Relaxed crystal structures

KCrCl3 (I4/mcm), relaxed in r2SCAN+U:
{"group": "I4/mcm", "cell": {"a": 7.108, "c": 9.82}, "sites": [["K", "4a", 0, 0, 0.25], ["Cr", "4d", 0, 0.5, 0], ["Cl", "4b", 0, 0.5, 0.25], ["Cl", "8h", 0.2377, 0.7377, 0]]}

KCrCl3 (C2/c), relaxed in r2SCAN+U:
{"group": "C2/c", "cell": {"a": 11.854, "b": 7.253, "c": 9.547, "beta": 143.07}, "sites": [["Cr", "4a", 0, 0, 0], ["K", "4e", 0, 0.505, 0.25], ["Cl", "4e", 0, 0.075, 0.25], ["Cl", "8f", 0.2331, 0.2329, 0.1956]]}

CrCl2 (P21/c), relaxed in r2SCAN+U:
{"group": "P2_1/c", "cell": {"a": 6.415, "b": 7.457, "c": 6.451, "beta": 110.31}, "sites": [["Cr", "4e", 0.7376, 0.1255, 0.0199], ["Cl", "4e", 0.0409, 0.8351, 0.2098], ["Cl", "4e", 0.5039, 0.4145, 0.7337]]}

Tl2CrCl4 (Cmce), relaxed in r2SCAN+U:
{"group": "Cmce", "cell": {"a": 15.561, "b": 7.151, "c": 7.151}, "sites": [["Cr", "4a", 0, 0, 0], ["Tl", "8d", 0.3609, 0, 0], ["Cl", "8d", 0.156, 0, 0], ["Cl", "8f", 0, 0.2363, 0.2363]]}

KCrCl3 (Ibam), relaxed in r2SCAN+U:
{"group": "Ibam", "cell": {"a": 6.924, "b": 7.122, "c": 9.966}, "sites": [["K", "4a", 0, 0, 0.25], ["Cr", "4d", 0.5, 0, 0], ["Cl", "4b", 0.5, 0, 0.25], ["Cl", "8j", 0.217, 0.1919, 0]]}

Li2CrCl4 (Cmce), relaxed in r2SCAN+U:
{"group": "Cmce", "cell": {"a": 10.121, "b": 7.352, "c": 7.353}, "sites": [["Cr", "4a", 0, 0, 0], ["Li", "8e", 0.25, 0.2455, 0.25], ["Cl", "8d", 0.2368, 0, 0], ["Cl", "8f", 0, 0.2314, 0.2309]]}

CrCl2F (Immm), relaxed in r2SCAN+U:
{"group": "Immm", "cell": {"a": 3.409, "b": 3.829, "c": 12.196}, "sites": [["Cr", "2a", 0, 0, 0], ["F", "2d", 0.5, 0, 0.5], ["Cl", "4j", 0.5, 0, 0.1331]]}
